Relaxed point defects in PdNbTe5 (Pmma)

Each is one defect in a periodic cell, named by the atoms that it adds and removes. Nearby atoms may have rearranged, and its site needn't be the most stable one. Unless it was free, the lattice is the bulk crystal's, which may come from another functional.

One Nb vacancy (Nb7Pd8Te40), relaxed in r2SCAN+rVV10:
55
Lattice="0 7.4736 -7.078 0 0 -14.156 -15.5219 0 -28.312" pbc="T T T"
Te -14.291 5.595 -43.9
Te -13.285 3.728 -40.958
Te -13.252 7.35 -41.002
Te -11.644 3.896 -37.574
Te -14.291 5.618 -36.822
Te -13.462 1.87 -36.075
Nb -11.644 5.74 -35.438
Pd -7.75 7.472 -35.345
Te -13.252 3.864 -33.924
Te -10.036 3.864 -33.924
Te -11.644 0.092 -30.456
Te -11.644 3.648 -30.456
Te -11.644 7.317 -30.496
Te -14.22 1.87 -29.697
Te -9.068 1.87 -29.697
Te -8.997 5.595 -29.744
Nb -11.644 5.473 -28.36
Nb -11.644 1.87 -28.256
Pd -7.75 3.742 -28.267
Pd -7.765 7.459 -28.253
Te -13.285 0.012 -26.802
Te -10.003 0.012 -26.802
Te -6.488 1.87 -26.804
Te -10.003 3.728 -26.802
Te -6.431 5.594 -26.83
Te -10.036 7.35 -26.846
Te -8.997 5.618 -22.666
Te -5.508 0.025 -22.622
Te -5.508 3.715 -22.622
Te -9.826 1.87 -21.919
Pd -7.765 3.755 -21.175
Nb -3.883 5.588 -21.181
Pd -0.017 7.472 -21.189
Nb -3.883 1.87 -21.145
Te -6.431 5.619 -19.752
Te -1.336 5.619 -19.752
Te -6.509 1.87 -19.735
Te -3.883 0.01 -19.021
Te -3.883 3.73 -19.021
Te -3.883 7.434 -19.006
Te -5.469 0.009 -15.545
Te -2.298 0.009 -15.545
Te -5.469 3.731 -15.545
Te -2.298 3.731 -15.545
Nb -3.883 1.87 -14.054
Pd -0.017 3.742 -14.111
Nb -3.883 5.625 -14.103
Pd -0.001 7.459 -14.097
Te -1.336 5.594 -12.674
Te -1.278 1.87 -12.648
Te -3.883 3.779 -11.928
Te -2.258 0.025 -8.466
Te -2.258 3.715 -8.466
Pd -0.001 3.755 -7.019
Te -1.258 1.87 -5.579
